Relaxed surfaces of MgMo5Zn4Al10 (I4/m)

Miller indices refer to the conventional cell with roughly a = 8.4 Å, c = 8.3 Å. A slab's termination, or an adsorbate's site, needn't be the most stable one. Unless it was free, the lattice is the bulk crystal's, which may come from another functional.

A (312) slab (40 Al, 4 Mg, 20 Mo and 16 Zn atoms), relaxed in r2SCAN:
80
Lattice="7.2781 0 0 2.1483 18.134 0 0 0 21.3889" pbc="T T F"
Mg 4.881 1.352 6.889
Zn 7.572 12.169 7.148
Zn 0.902 4.959 7.177
Zn 4.242 8.57 7.156
Zn 3.659 15.793 7.16
Al 1.615 7.747 7.349
Al 6.979 9.5 7.333
Al 4.941 11.372 7.345
Al 3.052 13.108 7.333
Al 8.303 14.984 7.339
Al 6.395 16.707 7.334
Al 2.195 0.489 7.353
Al 0.332 2.259 7.378
Al 5.537 4.149 7.353
Al 3.646 5.889 7.361
Mo 6.277 6.828 7.436
Mo 2.92 3.245 7.473
Mo 2.346 10.452 7.481
Mo 5.703 14.078 7.465
Mo 9.076 17.684 7.463
Al 3.27 1.578 9.541
Mo 5.904 2.465 9.519
Mo 1.997 6.069 9.537
Mo 5.274 9.739 9.518
Mo 8.623 13.308 9.457
Al 4.054 14.253 9.523
Al 2.063 16.088 9.534
Mo 4.713 16.956 9.515
Al 7.377 17.896 9.52
Zn 0.616 0.666 9.628
Al 1.305 3.382 9.586
Zn 3.955 4.286 9.639
Al 6.603 5.184 9.554
Al 4.628 7.006 9.562
Al 2.681 8.833 9.569
Al 7.975 10.649 9.554
Zn 3.35 11.557 9.633
Al 6 12.441 9.551
Zn 6.705 15.168 9.62
Mg 7.287 7.918 9.663
Mg 2.348 14.392 11.726
Zn 5.68 18.025 11.75
Al 6.182 0.795 11.803
Al 4.216 2.599 11.848
Zn 6.87 3.51 11.761
Zn 2.929 7.143 11.769
Al 3.635 9.869 11.838
Zn 6.285 10.753 11.756
Al 1.66 11.662 11.835
Al 6.954 13.478 11.82
Al 5.007 15.305 11.827
Al 3.031 17.127 11.835
Mo 1.583 1.712 11.87
Al 2.257 4.415 11.869
Mo 4.922 5.354 11.874
Al 7.572 6.222 11.855
Al 5.581 8.057 11.865
Mo 8.29 9.002 11.932
Mo 4.361 12.572 11.871
Mo 7.638 16.242 11.852
Mo 4.567 0.932 13.916
Mo 0.559 4.627 13.926
Mo 3.932 8.233 13.924
Mo 7.288 11.859 13.908
Al 1.95 0.028 14.036
Al 7.154 1.917 14.011
Al 5.291 3.688 14.036
Al 4.693 10.939 14.044
Al 8.019 14.563 14.04
Mo 3.358 15.483 13.953
Al 5.989 16.421 14.028
Al 3.239 5.603 14.055
Al 1.332 7.327 14.05
Al 6.583 9.202 14.056
Al 2.656 12.81 14.056
Zn 5.975 6.518 14.229
Zn 2.062 10.142 14.241
Zn 5.392 13.74 14.233
Zn 8.732 17.351 14.212
Mg 2.605 2.825 14.5

A (312) slab with H added as an adsorbate (40 Al, 1 H, 4 Mg, 20 Mo and 16 Zn atoms), relaxed in r2SCAN with the first 40 atoms held:
81
Lattice="7.2781 0 0 2.1483 18.134 0 0 0 21.3889" pbc="T T F"
Mg 4.881 1.352 5.639
Zn 0.902 4.959 5.927
Zn 4.242 8.57 5.906
Zn 7.572 12.169 5.898
Zn 3.659 15.793 5.91
Al 2.195 0.489 6.103
Al 0.332 2.259 6.128
Al 5.537 4.149 6.103
Al 3.646 5.889 6.111
Al 1.615 7.747 6.099
Al 6.979 9.5 6.083
Al 4.941 11.372 6.095
Al 3.052 13.108 6.083
Al 8.303 14.984 6.089
Al 6.395 16.707 6.084
Mo 2.92 3.245 6.223
Mo 6.277 6.828 6.186
Mo 2.346 10.452 6.231
Mo 5.703 14.078 6.215
Mo 9.076 17.684 6.213
Mo 8.623 13.308 8.207
Al 3.27 1.578 8.291
Mo 5.904 2.465 8.269
Al 1.305 3.382 8.336
Al 6.603 5.184 8.304
Mo 1.997 6.069 8.287
Al 4.628 7.006 8.312
Al 2.681 8.833 8.319
Mo 5.274 9.739 8.268
Al 7.975 10.649 8.304
Al 6 12.441 8.301
Al 4.054 14.253 8.273
Al 2.063 16.088 8.284
Mo 4.713 16.956 8.265
Al 7.377 17.896 8.27
Zn 0.616 0.666 8.378
Zn 3.955 4.286 8.389
Mg 7.287 7.918 8.413
Zn 3.35 11.557 8.383
Zn 6.705 15.168 8.37
Al 6.208 0.804 10.537
Zn 6.883 3.511 10.506
Zn 2.932 7.144 10.518
Zn 6.282 10.751 10.506
Mg 2.338 14.388 10.477
Zn 5.687 18.022 10.498
Mo 1.599 1.706 10.625
Al 4.218 2.602 10.602
Al 2.266 4.425 10.611
Mo 4.926 5.354 10.625
Al 7.577 6.225 10.606
Al 5.583 8.059 10.615
Al 3.635 9.87 10.588
Al 1.659 11.661 10.584
Mo 4.358 12.572 10.623
Al 6.949 13.476 10.57
Al 5.004 15.304 10.578
Mo 7.633 16.251 10.615
Al 3.029 17.117 10.564
Mo 8.291 9.002 10.684
Mo 4.514 0.924 12.702
Mo 0.572 4.619 12.673
Mo 3.934 8.233 12.672
Mo 7.283 11.854 12.655
Mo 3.344 15.484 12.691
Al 7.157 1.908 12.766
Al 5.314 3.695 12.771
Al 3.244 5.613 12.809
Al 1.335 7.329 12.803
Al 6.585 9.201 12.809
Al 4.693 10.937 12.794
Al 2.648 12.807 12.81
Al 8.011 14.555 12.794
Al 5.969 16.399 12.812
Al 4.066 18.129 12.758
Zn 5.981 6.517 12.974
Zn 2.062 10.145 12.992
Zn 5.381 13.74 12.982
Zn 8.704 17.351 12.952
Mg 2.616 2.857 13.233
H 3.168 1.04 13.917

A (312) slab with H added as an adsorbate (40 Al, 1 H, 4 Mg, 20 Mo and 16 Zn atoms), relaxed in r2SCAN with the first 40 atoms held:
81
Lattice="7.2781 0 0 2.1483 18.134 0 0 0 21.3889" pbc="T T F"
Mg 4.881 1.352 5.639
Zn 0.902 4.959 5.927
Zn 4.242 8.57 5.906
Zn 7.572 12.169 5.898
Zn 3.659 15.793 5.91
Al 2.195 0.489 6.103
Al 0.332 2.259 6.128
Al 5.537 4.149 6.103
Al 3.646 5.889 6.111
Al 1.615 7.747 6.099
Al 6.979 9.5 6.083
Al 4.941 11.372 6.095
Al 3.052 13.108 6.083
Al 8.303 14.984 6.089
Al 6.395 16.707 6.084
Mo 2.92 3.245 6.223
Mo 6.277 6.828 6.186
Mo 2.346 10.452 6.231
Mo 5.703 14.078 6.215
Mo 9.076 17.684 6.213
Mo 8.623 13.308 8.207
Al 3.27 1.578 8.291
Mo 5.904 2.465 8.269
Al 1.305 3.382 8.336
Al 6.603 5.184 8.304
Mo 1.997 6.069 8.287
Al 4.628 7.006 8.312
Al 2.681 8.833 8.319
Mo 5.274 9.739 8.268
Al 7.975 10.649 8.304
Al 6 12.441 8.301
Al 4.054 14.253 8.273
Al 2.063 16.088 8.284
Mo 4.713 16.956 8.265
Al 7.377 17.896 8.27
Zn 0.616 0.666 8.378
Zn 3.955 4.286 8.389
Mg 7.287 7.918 8.413
Zn 3.35 11.557 8.383
Zn 6.705 15.168 8.37
Al 6.178 0.792 10.549
Zn 6.87 3.503 10.513
Zn 2.938 7.14 10.513
Zn 6.286 10.755 10.505
Mg 2.345 14.391 10.475
Zn 5.672 18.022 10.496
Mo 1.579 1.719 10.631
Al 4.218 2.595 10.587
Al 2.282 4.42 10.603
Mo 4.94 5.352 10.631
Al 7.572 6.225 10.607
Al 5.586 8.067 10.608
Al 3.637 9.871 10.587
Al 1.662 11.664 10.583
Mo 4.361 12.573 10.622
Al 6.953 13.478 10.569
Al 5.005 15.306 10.578
Mo 7.634 16.242 10.604
Al 3.027 17.126 10.585
Mo 8.293 9.004 10.683
Mo 4.552 0.93 12.652
Mo 7.778 4.624 12.697
Mo 3.938 8.224 12.668
Mo 7.29 11.859 12.658
Mo 3.35 15.478 12.701
Al 1.943 0.02 12.787
Al 7.137 1.888 12.782
Al 5.263 3.652 12.797
Al 3.241 5.586 12.8
Al 1.352 7.326 12.785
Al 6.588 9.216 12.806
Al 4.693 10.939 12.792
Al 2.658 12.81 12.806
Al 8.018 14.561 12.789
Al 5.982 16.42 12.786
Zn 5.993 6.572 12.988
Zn 2.065 10.139 12.985
Zn 5.39 13.745 12.982
Zn 8.719 17.348 12.961
Mg 2.575 2.826 13.258
H 6.425 4.699 13.899

A (312) slab with H added as an adsorbate (40 Al, 1 H, 4 Mg, 20 Mo and 16 Zn atoms), relaxed in r2SCAN with the first 40 atoms held:
81
Lattice="7.2781 0 0 2.1483 18.134 0 0 0 21.3889" pbc="T T F"
Mg 4.881 1.352 5.639
Zn 0.902 4.959 5.927
Zn 4.242 8.57 5.906
Zn 7.572 12.169 5.898
Zn 3.659 15.793 5.91
Al 2.195 0.489 6.103
Al 0.332 2.259 6.128
Al 5.537 4.149 6.103
Al 3.646 5.889 6.111
Al 1.615 7.747 6.099
Al 6.979 9.5 6.083
Al 4.941 11.372 6.095
Al 3.052 13.108 6.083
Al 8.303 14.984 6.089
Al 6.395 16.707 6.084
Mo 2.92 3.245 6.223
Mo 6.277 6.828 6.186
Mo 2.346 10.452 6.231
Mo 5.703 14.078 6.215
Mo 9.076 17.684 6.213
Mo 8.623 13.308 8.207
Al 3.27 1.578 8.291
Mo 5.904 2.465 8.269
Al 1.305 3.382 8.336
Al 6.603 5.184 8.304
Mo 1.997 6.069 8.287
Al 4.628 7.006 8.312
Al 2.681 8.833 8.319
Mo 5.274 9.739 8.268
Al 7.975 10.649 8.304
Al 6 12.441 8.301
Al 4.054 14.253 8.273
Al 2.063 16.088 8.284
Mo 4.713 16.956 8.265
Al 7.377 17.896 8.27
Zn 0.616 0.666 8.378
Zn 3.955 4.286 8.389
Mg 7.287 7.918 8.413
Zn 3.35 11.557 8.383
Zn 6.705 15.168 8.37
Al 6.186 0.793 10.546
Zn 6.875 3.538 10.487
Zn 2.93 7.146 10.519
Zn 6.285 10.75 10.506
Mg 2.346 14.389 10.48
Zn 5.685 18.027 10.509
Mo 1.569 1.705 10.64
Al 4.227 2.602 10.608
Al 2.265 4.419 10.618
Mo 4.921 5.361 10.624
Al 7.577 6.234 10.604
Al 5.582 8.063 10.614
Al 3.635 9.87 10.586
Al 1.659 11.659 10.579
Mo 4.361 12.568 10.622
Al 6.956 13.477 10.569
Al 5.008 15.305 10.572
Mo 7.638 16.24 10.599
Al 3.025 17.123 10.583
Mo 8.291 9.002 10.679
Mo 4.606 0.916 12.681
Al 7.148 2.02 12.72
Mo 0.559 4.634 12.667
Mo 3.935 8.236 12.671
Mo 7.292 11.851 12.655
Mo 3.364 15.482 12.706
Al 1.943 -0.001 12.78
Al 5.283 3.742 12.801
Al 3.24 5.613 12.811
Al 1.338 7.334 12.81
Al 6.587 9.2 12.812
Al 4.695 10.931 12.794
Al 2.656 12.792 12.797
Al 8.015 14.525 12.815
Al 5.983 16.399 12.783
Zn 5.984 6.53 12.98
Zn 2.058 10.129 12.997
Zn 5.396 13.732 12.969
Zn 8.676 17.147 13.022
Mg 2.616 2.826 13.232
H 6.124 0.668 13.688

A (312) slab with N added as an adsorbate (40 Al, 4 Mg, 20 Mo, 1 N and 16 Zn atoms), relaxed in r2SCAN with the first 40 atoms held:
81
Lattice="7.2781 0 0 2.1483 18.134 0 0 0 21.3889" pbc="T T F"
Mg 4.881 1.352 5.639
Zn 0.902 4.959 5.927
Zn 4.242 8.57 5.906
Zn 7.572 12.169 5.898
Zn 3.659 15.793 5.91
Al 2.195 0.489 6.103
Al 0.332 2.259 6.128
Al 5.537 4.149 6.103
Al 3.646 5.889 6.111
Al 1.615 7.747 6.099
Al 6.979 9.5 6.083
Al 4.941 11.372 6.095
Al 3.052 13.108 6.083
Al 8.303 14.984 6.089
Al 6.395 16.707 6.084
Mo 2.92 3.245 6.223
Mo 6.277 6.828 6.186
Mo 2.346 10.452 6.231
Mo 5.703 14.078 6.215
Mo 9.076 17.684 6.213
Mo 8.623 13.308 8.207
Al 3.27 1.578 8.291
Mo 5.904 2.465 8.269
Al 1.305 3.382 8.336
Al 6.603 5.184 8.304
Mo 1.997 6.069 8.287
Al 4.628 7.006 8.312
Al 2.681 8.833 8.319
Mo 5.274 9.739 8.268
Al 7.975 10.649 8.304
Al 6 12.441 8.301
Al 4.054 14.253 8.273
Al 2.063 16.088 8.284
Mo 4.713 16.956 8.265
Al 7.377 17.896 8.27
Zn 0.616 0.666 8.378
Zn 3.955 4.286 8.389
Mg 7.287 7.918 8.413
Zn 3.35 11.557 8.383
Zn 6.705 15.168 8.37
Al 6.157 0.789 10.526
Zn 6.843 3.503 10.485
Zn 2.931 7.139 10.525
Zn 6.289 10.751 10.507
Mg 2.344 14.394 10.473
Zn 5.661 18.025 10.504
Mo 1.567 1.729 10.628
Al 4.205 2.608 10.621
Al 2.273 4.434 10.598
Al 7.582 6.25 10.632
Al 5.589 8.066 10.611
Al 3.645 9.88 10.576
Al 1.666 11.669 10.58
Mo 4.364 12.578 10.618
Al 6.955 13.48 10.568
Al 5.003 15.304 10.571
Mo 7.631 16.242 10.6
Al 3.026 17.135 10.591
Mo 4.921 5.344 10.671
Mo 8.303 9.009 10.666
Mo 4.55 0.922 12.665
Al 7.118 1.837 12.713
Mo 0.617 4.555 12.716
Mo 3.945 8.247 12.656
Mo 7.298 11.859 12.654
Mo 3.352 15.475 12.697
Al 1.933 0.022 12.81
Al 5.319 3.631 12.842
Al 1.405 7.451 12.843
Al 6.59 9.199 12.827
Al 4.712 10.943 12.789
Al 2.663 12.81 12.805
Al 8.019 14.556 12.788
Al 5.971 16.412 12.773
Al 3.4 5.723 12.941
Zn 6.045 6.525 13.01
Zn 2.071 10.155 12.982
Zn 5.388 13.732 12.983
Zn 8.712 17.325 12.957
Mg 2.663 2.73 13.445
N 2.063 4.687 13.797

A (312) slab with N added as an adsorbate (40 Al, 4 Mg, 20 Mo, 1 N and 16 Zn atoms), relaxed in r2SCAN with the first 40 atoms held:
81
Lattice="7.2781 0 0 2.1483 18.134 0 0 0 21.3889" pbc="T T F"
Mg 4.881 1.352 5.639
Zn 0.902 4.959 5.927
Zn 4.242 8.57 5.906
Zn 7.572 12.169 5.898
Zn 3.659 15.793 5.91
Al 2.195 0.489 6.103
Al 0.332 2.259 6.128
Al 5.537 4.149 6.103
Al 3.646 5.889 6.111
Al 1.615 7.747 6.099
Al 6.979 9.5 6.083
Al 4.941 11.372 6.095
Al 3.052 13.108 6.083
Al 8.303 14.984 6.089
Al 6.395 16.707 6.084
Mo 2.92 3.245 6.223
Mo 6.277 6.828 6.186
Mo 2.346 10.452 6.231
Mo 5.703 14.078 6.215
Mo 9.076 17.684 6.213
Mo 8.623 13.308 8.207
Al 3.27 1.578 8.291
Mo 5.904 2.465 8.269
Al 1.305 3.382 8.336
Al 6.603 5.184 8.304
Mo 1.997 6.069 8.287
Al 4.628 7.006 8.312
Al 2.681 8.833 8.319
Mo 5.274 9.739 8.268
Al 7.975 10.649 8.304
Al 6 12.441 8.301
Al 4.054 14.253 8.273
Al 2.063 16.088 8.284
Mo 4.713 16.956 8.265
Al 7.377 17.896 8.27
Zn 0.616 0.666 8.378
Zn 3.955 4.286 8.389
Mg 7.287 7.918 8.413
Zn 3.35 11.557 8.383
Zn 6.705 15.168 8.37
Zn 6.863 3.485 10.489
Zn 2.945 7.128 10.527
Zn 6.295 10.759 10.502
Mg 2.344 14.395 10.472
Zn 5.662 18.019 10.496
Al 6.172 0.793 10.557
Mo 1.568 1.719 10.627
Al 4.203 2.584 10.574
Al 2.277 4.421 10.64
Mo 4.953 5.344 10.628
Al 7.594 6.245 10.599
Al 5.602 8.054 10.612
Al 3.653 9.875 10.581
Al 1.667 11.664 10.586
Mo 4.364 12.582 10.615
Al 6.956 13.483 10.568
Al 5.004 15.308 10.574
Mo 7.632 16.245 10.602
Al 3.023 17.129 10.585
Mo 8.296 8.985 10.707
Mo 4.525 0.926 12.654
Mo 7.738 4.677 12.731
Mo 3.962 8.244 12.67
Mo 7.293 11.871 12.66
Mo 3.347 15.483 12.697
Al 1.93 0.029 12.789
Al 7.112 1.887 12.798
Al 5.206 3.601 12.774
Al 3.345 5.634 12.838
Al 6.568 9.244 12.791
Al 4.697 10.97 12.79
Al 2.665 12.83 12.808
Al 8.016 14.573 12.786
Al 5.971 16.421 12.779
Al 1.481 7.489 12.938
Zn 2.088 10.179 12.975
Zn 5.387 13.747 12.983
Zn 8.711 17.357 12.964
Zn 5.827 6.564 13.144
Mg 2.54 2.843 13.295
N 7.725 6.151 13.785

A (312) slab (40 Al, 4 Mg, 20 Mo and 16 Zn atoms), relaxed in HSE06+D4 with the first 40 atoms held:
80
Lattice="7.2781 0 0 2.1483 18.134 0 0 0 21.3889" pbc="T T F"
Mg 4.881 1.352 5.639
Zn 0.902 4.959 5.927
Zn 4.242 8.57 5.906
Zn 7.572 12.169 5.898
Zn 3.659 15.793 5.91
Al 2.195 0.489 6.103
Al 0.332 2.259 6.128
Al 5.537 4.149 6.103
Al 3.646 5.889 6.111
Al 1.615 7.747 6.099
Al 6.979 9.5 6.083
Al 4.941 11.372 6.095
Al 3.052 13.108 6.083
Al 8.303 14.984 6.089
Al 6.395 16.707 6.084
Mo 2.92 3.245 6.223
Mo 6.277 6.828 6.186
Mo 2.346 10.452 6.231
Mo 5.703 14.078 6.215
Mo 9.076 17.684 6.213
Mo 8.623 13.308 8.207
Al 3.27 1.578 8.291
Mo 5.904 2.465 8.269
Al 1.305 3.382 8.336
Al 6.603 5.184 8.304
Mo 1.997 6.069 8.287
Al 4.628 7.006 8.312
Al 2.681 8.833 8.319
Mo 5.274 9.739 8.268
Al 7.975 10.649 8.304
Al 6 12.441 8.301
Al 4.054 14.253 8.273
Al 2.063 16.088 8.284
Mo 4.713 16.956 8.265
Al 7.377 17.896 8.27
Zn 0.616 0.666 8.378
Zn 3.955 4.286 8.389
Mg 7.287 7.918 8.413
Zn 3.35 11.557 8.383
Zn 6.705 15.168 8.37
Mg 2.35 14.394 10.443
Al 6.183 0.796 10.53
Zn 6.876 3.515 10.478
Zn 2.935 7.15 10.485
Zn 6.289 10.762 10.474
Al 6.958 13.478 10.544
Zn 5.687 18.029 10.466
Mo 1.588 1.716 10.592
Al 4.218 2.598 10.573
Al 2.259 4.416 10.593
Mo 4.928 5.358 10.599
Al 7.574 6.221 10.577
Al 5.58 8.06 10.587
Mo 8.293 9.007 10.648
Al 3.635 9.87 10.564
Al 1.66 11.667 10.56
Mo 4.361 12.581 10.595
Al 5.004 15.306 10.551
Mo 7.646 16.243 10.577
Al 3.032 17.122 10.559
Mo 4.575 0.948 12.628
Mo 0.571 4.636 12.637
Mo 3.942 8.244 12.635
Mo 7.298 11.873 12.621
Al 1.962 0.036 12.729
Al 7.166 1.937 12.708
Al 5.303 3.689 12.731
Al 3.248 5.62 12.749
Al 1.344 7.33 12.744
Al 4.705 10.942 12.74
Al 2.664 12.831 12.746
Al 8.032 14.566 12.729
Mo 3.366 15.495 12.661
Al 5.999 16.444 12.723
Al 6.593 9.222 12.75
Zn 8.729 17.354 12.946
Zn 5.971 6.514 12.96
Zn 2.055 10.138 12.972
Zn 5.387 13.739 12.965
Mg 2.61 2.832 13.202

A (312) slab with H added as an adsorbate (40 Al, 1 H, 4 Mg, 20 Mo and 16 Zn atoms), relaxed in HSE06+D4 with the first 40 atoms held:
81
Lattice="7.2781 0 0 2.1483 18.134 0 0 0 21.3889" pbc="T T F"
Mg 4.881 1.352 5.639
Zn 0.902 4.959 5.927
Zn 4.242 8.57 5.906
Zn 7.572 12.169 5.898
Zn 3.659 15.793 5.91
Al 2.195 0.489 6.103
Al 0.332 2.259 6.128
Al 5.537 4.149 6.103
Al 3.646 5.889 6.111
Al 1.615 7.747 6.099
Al 6.979 9.5 6.083
Al 4.941 11.372 6.095
Al 3.052 13.108 6.083
Al 8.303 14.984 6.089
Al 6.395 16.707 6.084
Mo 2.92 3.245 6.223
Mo 6.277 6.828 6.186
Mo 2.346 10.452 6.231
Mo 5.703 14.078 6.215
Mo 9.076 17.684 6.213
Mo 8.623 13.308 8.207
Al 3.27 1.578 8.291
Mo 5.904 2.465 8.269
Al 1.305 3.382 8.336
Al 6.603 5.184 8.304
Mo 1.997 6.069 8.287
Al 4.628 7.006 8.312
Al 2.681 8.833 8.319
Mo 5.274 9.739 8.268
Al 7.975 10.649 8.304
Al 6 12.441 8.301
Al 4.054 14.253 8.273
Al 2.063 16.088 8.284
Mo 4.713 16.956 8.265
Al 7.377 17.896 8.27
Zn 0.616 0.666 8.378
Zn 3.955 4.286 8.389
Mg 7.287 7.918 8.413
Zn 3.35 11.557 8.383
Zn 6.705 15.168 8.37
Mg 2.339 14.391 10.443
Al 6.206 0.804 10.514
Zn 6.886 3.514 10.472
Zn 2.936 7.151 10.484
Zn 6.284 10.76 10.471
Al 6.952 13.479 10.547
Al 3.027 17.114 10.535
Zn 5.69 18.025 10.466
Mo 1.605 1.711 10.592
Al 4.217 2.604 10.579
Al 2.267 4.427 10.586
Mo 4.932 5.36 10.601
Al 7.578 6.224 10.577
Al 5.583 8.062 10.588
Mo 8.293 9.009 10.647
Al 3.635 9.87 10.564
Al 1.658 11.667 10.558
Mo 4.358 12.582 10.597
Al 5.001 15.307 10.555
Mo 7.64 16.253 10.59
Mo 0.581 4.626 12.63
Mo 3.94 8.241 12.633
Mo 7.287 11.865 12.617
Mo 3.348 15.501 12.644
Al 1.922 0.007 12.7
Mo 4.522 0.949 12.656
Al 7.169 1.924 12.71
Al 5.327 3.693 12.721
Al 1.345 7.331 12.742
Al 4.704 10.938 12.74
Al 2.654 12.833 12.746
Al 8.025 14.562 12.739
Al 3.246 5.628 12.753
Al 6.595 9.221 12.753
Al 5.974 16.433 12.765
Zn 8.687 17.349 12.939
Zn 5.972 6.505 12.954
Zn 2.054 10.143 12.97
Zn 5.382 13.749 12.96
Mg 2.62 2.861 13.181
H 3.166 1.017 13.855

A (312) slab with H added as an adsorbate (40 Al, 1 H, 4 Mg, 20 Mo and 16 Zn atoms), relaxed in HSE06+D4 with the first 40 atoms held:
81
Lattice="7.2781 0 0 2.1483 18.134 0 0 0 21.3889" pbc="T T F"
Mg 4.881 1.352 5.639
Zn 0.902 4.959 5.927
Zn 4.242 8.57 5.906
Zn 7.572 12.169 5.898
Zn 3.659 15.793 5.91
Al 2.195 0.489 6.103
Al 0.332 2.259 6.128
Al 5.537 4.149 6.103
Al 3.646 5.889 6.111
Al 1.615 7.747 6.099
Al 6.979 9.5 6.083
Al 4.941 11.372 6.095
Al 3.052 13.108 6.083
Al 8.303 14.984 6.089
Al 6.395 16.707 6.084
Mo 2.92 3.245 6.223
Mo 6.277 6.828 6.186
Mo 2.346 10.452 6.231
Mo 5.703 14.078 6.215
Mo 9.076 17.684 6.213
Mo 8.623 13.308 8.207
Al 3.27 1.578 8.291
Mo 5.904 2.465 8.269
Al 1.305 3.382 8.336
Al 6.603 5.184 8.304
Mo 1.997 6.069 8.287
Al 4.628 7.006 8.312
Al 2.681 8.833 8.319
Mo 5.274 9.739 8.268
Al 7.975 10.649 8.304
Al 6 12.441 8.301
Al 4.054 14.253 8.273
Al 2.063 16.088 8.284
Mo 4.713 16.956 8.265
Al 7.377 17.896 8.27
Zn 0.616 0.666 8.378
Zn 3.955 4.286 8.389
Mg 7.287 7.918 8.413
Zn 3.35 11.557 8.383
Zn 6.705 15.168 8.37
Mg 2.345 14.392 10.441
Al 6.18 0.796 10.528
Zn 6.874 3.508 10.481
Zn 2.94 7.145 10.478
Zn 6.288 10.763 10.47
Al 6.956 13.478 10.545
Zn 5.68 18.029 10.463
Mo 1.584 1.725 10.605
Al 4.219 2.597 10.558
Al 2.284 4.42 10.578
Mo 4.946 5.357 10.6
Al 7.57 6.226 10.58
Al 5.585 8.069 10.58
Mo 8.297 9.009 10.649
Al 3.638 9.871 10.562
Al 1.661 11.669 10.56
Mo 4.361 12.584 10.595
Al 5.002 15.307 10.552
Mo 7.643 16.246 10.578
Al 3.029 17.122 10.561
Mo 4.558 0.952 12.613
Mo 3.946 8.232 12.625
Mo 7.294 11.867 12.62
Al 1.958 0.03 12.737
Al 7.144 1.917 12.733
Al 5.27 3.662 12.736
Mo 7.791 4.64 12.656
Al 3.25 5.601 12.742
Al 1.365 7.33 12.731
Al 4.703 10.94 12.733
Al 2.665 12.831 12.747
Al 8.03 14.563 12.729
Mo 3.352 15.487 12.657
Al 5.991 16.447 12.727
Al 6.591 9.231 12.75
Zn 8.719 17.358 12.941
Zn 5.989 6.561 12.962
Zn 2.054 10.13 12.965
Zn 5.385 13.745 12.96
Mg 2.57 2.834 13.214
H 6.448 4.656 13.857

A (312) slab with N added as an adsorbate (40 Al, 4 Mg, 20 Mo, 1 N and 16 Zn atoms), relaxed in HSE06+D4 with the first 40 atoms held:
81
Lattice="7.2781 0 0 2.1483 18.134 0 0 0 21.3889" pbc="T T F"
Mg 4.881 1.352 5.639
Zn 0.902 4.959 5.927
Zn 4.242 8.57 5.906
Zn 7.572 12.169 5.898
Zn 3.659 15.793 5.91
Al 2.195 0.489 6.103
Al 0.332 2.259 6.128
Al 5.537 4.149 6.103
Al 3.646 5.889 6.111
Al 1.615 7.747 6.099
Al 6.979 9.5 6.083
Al 4.941 11.372 6.095
Al 3.052 13.108 6.083
Al 8.303 14.984 6.089
Al 6.395 16.707 6.084
Mo 2.92 3.245 6.223
Mo 6.277 6.828 6.186
Mo 2.346 10.452 6.231
Mo 5.703 14.078 6.215
Mo 9.076 17.684 6.213
Mo 8.623 13.308 8.207
Al 3.27 1.578 8.291
Mo 5.904 2.465 8.269
Al 1.305 3.382 8.336
Al 6.603 5.184 8.304
Mo 1.997 6.069 8.287
Al 4.628 7.006 8.312
Al 2.681 8.833 8.319
Mo 5.274 9.739 8.268
Al 7.975 10.649 8.304
Al 6 12.441 8.301
Al 4.054 14.253 8.273
Al 2.063 16.088 8.284
Mo 4.713 16.956 8.265
Al 7.377 17.896 8.27
Zn 0.616 0.666 8.378
Zn 3.955 4.286 8.389
Mg 7.287 7.918 8.413
Zn 3.35 11.557 8.383
Zn 6.705 15.168 8.37
Mg 2.347 14.395 10.441
Al 6.155 0.787 10.504
Zn 6.845 3.505 10.452
Zn 2.936 7.141 10.49
Zn 6.293 10.758 10.472
Al 6.96 13.479 10.544
Al 5.002 15.301 10.548
Zn 5.668 18.031 10.47
Mo 1.569 1.731 10.603
Al 4.208 2.614 10.601
Al 2.279 4.433 10.578
Mo 4.924 5.346 10.645
Al 7.584 6.254 10.607
Al 5.592 8.07 10.588
Mo 8.307 9.011 10.636
Al 3.645 9.882 10.554
Al 1.668 11.672 10.559
Mo 4.366 12.586 10.59
Mo 7.639 16.243 10.575
Al 3.028 17.129 10.569
Mo 4.552 0.934 12.629
Mo 3.955 8.255 12.612
Mo 7.302 11.865 12.615
Al 7.121 1.851 12.66
Mo 0.626 4.56 12.674
Al 4.728 10.944 12.74
Al 8.03 14.552 12.73
Mo 3.355 15.482 12.656
Al 5.98 16.435 12.717
Al 1.948 0.029 12.765
Al 5.33 3.633 12.809
Al 1.43 7.462 12.792
Al 6.594 9.222 12.783
Al 2.669 12.831 12.751
Al 3.416 5.748 12.892
Zn 8.71 17.327 12.934
Zn 6.05 6.529 13.003
Zn 2.065 10.154 12.968
Zn 5.382 13.725 12.962
Mg 2.671 2.749 13.353
N 2.067 4.706 13.724
